Relaxed structures: R-3m NiBr2(0001) on P63/mmc MoSe2(0001)

3 cells of NiBr2(0001) on 4 of MoSe2(0001), with [01-10] along [11-20]; the film is strained by +4.9% and +4.9% in the plane and −5.4% along its normal. The learned potential PET-MAD placed the film on the substrate, for up to three pairs of terminations. DFT then relaxed up to 6 Å on each side of the interface, with the rest of the substrate held and the rest of the film rigid, and the same atoms of each slab alone.

The interface (18 Br, 16 Mo, 9 Ni and 32 Se atoms), relaxed in r2SCAN+rVV10:
75
Lattice="6.6199 0 0 -3.31 5.733 0 0 0 53.76" pbc="T T F"
Se 1.66 0.955 6.513
Se 4.97 0.955 6.513
Se 0.005 3.822 6.513
Se 3.315 3.822 6.513
Mo 0.003 1.91 8.168
Mo 3.313 1.91 8.168
Mo -1.652 4.777 8.168
Mo 1.658 4.777 8.168
Se 1.657 0.954 9.817
Se 4.967 0.954 9.817
Se 0.002 3.821 9.817
Se 3.312 3.821 9.817
Se 0 1.911 13.102
Se 3.31 1.911 13.102
Se -1.655 4.777 13.102
Se 1.655 4.777 13.102
Mo 1.655 0.956 14.761
Mo 4.965 0.956 14.761
Mo 0 3.822 14.761
Mo 3.31 3.822 14.761
Se 0 1.911 16.42
Se 3.31 1.911 16.42
Se -1.655 4.777 16.42
Se 1.655 4.777 16.42
Se 1.655 0.956 19.665
Se 4.965 0.956 19.665
Se 0 3.822 19.665
Se 3.31 3.822 19.665
Mo 0 1.911 21.324
Mo 3.31 1.911 21.324
Mo -1.655 4.777 21.324
Mo 1.655 4.777 21.324
Se 1.655 0.956 22.983
Se 4.965 0.956 22.983
Se 0 3.822 22.983
Se 3.31 3.822 22.983
Se 0.013 1.921 26.247
Se 3.326 1.918 26.246
Se -1.645 4.788 26.246
Se 1.665 4.784 26.247
Mo 1.669 0.968 27.902
Mo 4.982 0.961 27.903
Mo 0.008 3.831 27.905
Mo 3.321 3.83 27.902
Se 0.014 1.922 29.564
Se 3.332 1.917 29.553
Se -1.65 4.792 29.556
Se 1.663 4.78 29.561
Br 5.813 0.281 33.056
Br 2.495 2.195 33.066
Br -0.799 4.098 33.062
Ni 1.398 0.28 34.412
Ni 4.711 2.191 34.413
Ni 1.4 4.103 34.419
Br 3.606 0.282 35.763
Br 0.294 2.189 35.768
Br 3.609 4.103 35.764
Br 1.399 0.281 38.876
Br 4.709 2.192 38.876
Br 1.399 4.103 38.876
Ni 3.606 0.281 40.218
Ni 0.296 2.192 40.218
Ni 3.606 4.103 40.218
Br 5.812 0.281 41.56
Br 2.503 2.192 41.56
Br -0.807 4.103 41.56
Br 3.606 0.281 44.618
Br 0.296 2.192 44.618
Br 3.606 4.103 44.618
Ni 5.812 0.281 45.961
Ni 2.503 2.192 45.961
Ni -0.807 4.103 45.961
Br 1.399 0.281 47.303
Br 4.709 2.192 47.303
Br 1.399 4.103 47.303

The strained slab of R-3m NiBr2(0001) alone (18 Br and 9 Ni atoms), relaxed in r2SCAN+rVV10:
27
Lattice="6.6199 0 0 -3.31 5.733 0 0 0 28" pbc="T T F"
Br 5.815 0.279 6.891
Br 2.505 2.19 6.891
Br -0.805 4.101 6.891
Ni 1.401 0.279 8.243
Ni 4.711 2.19 8.243
Ni 1.401 4.101 8.243
Br 3.608 0.279 9.594
Br 0.298 2.19 9.594
Br 3.608 4.101 9.594
Br 1.4 0.28 12.658
Br 4.71 2.191 12.658
Br 1.4 4.102 12.658
Ni 3.607 0.28 14
Ni 0.296 2.191 14
Ni 3.607 4.102 14
Br 5.813 0.28 15.342
Br 2.503 2.191 15.342
Br -0.807 4.102 15.342
Br 3.607 0.28 18.401
Br 0.296 2.191 18.401
Br 3.607 4.102 18.401
Ni 5.813 0.28 19.743
Ni 2.503 2.191 19.743
Ni -0.807 4.102 19.743
Br 1.4 0.28 21.085
Br 4.71 2.191 21.085
Br 1.4 4.102 21.085
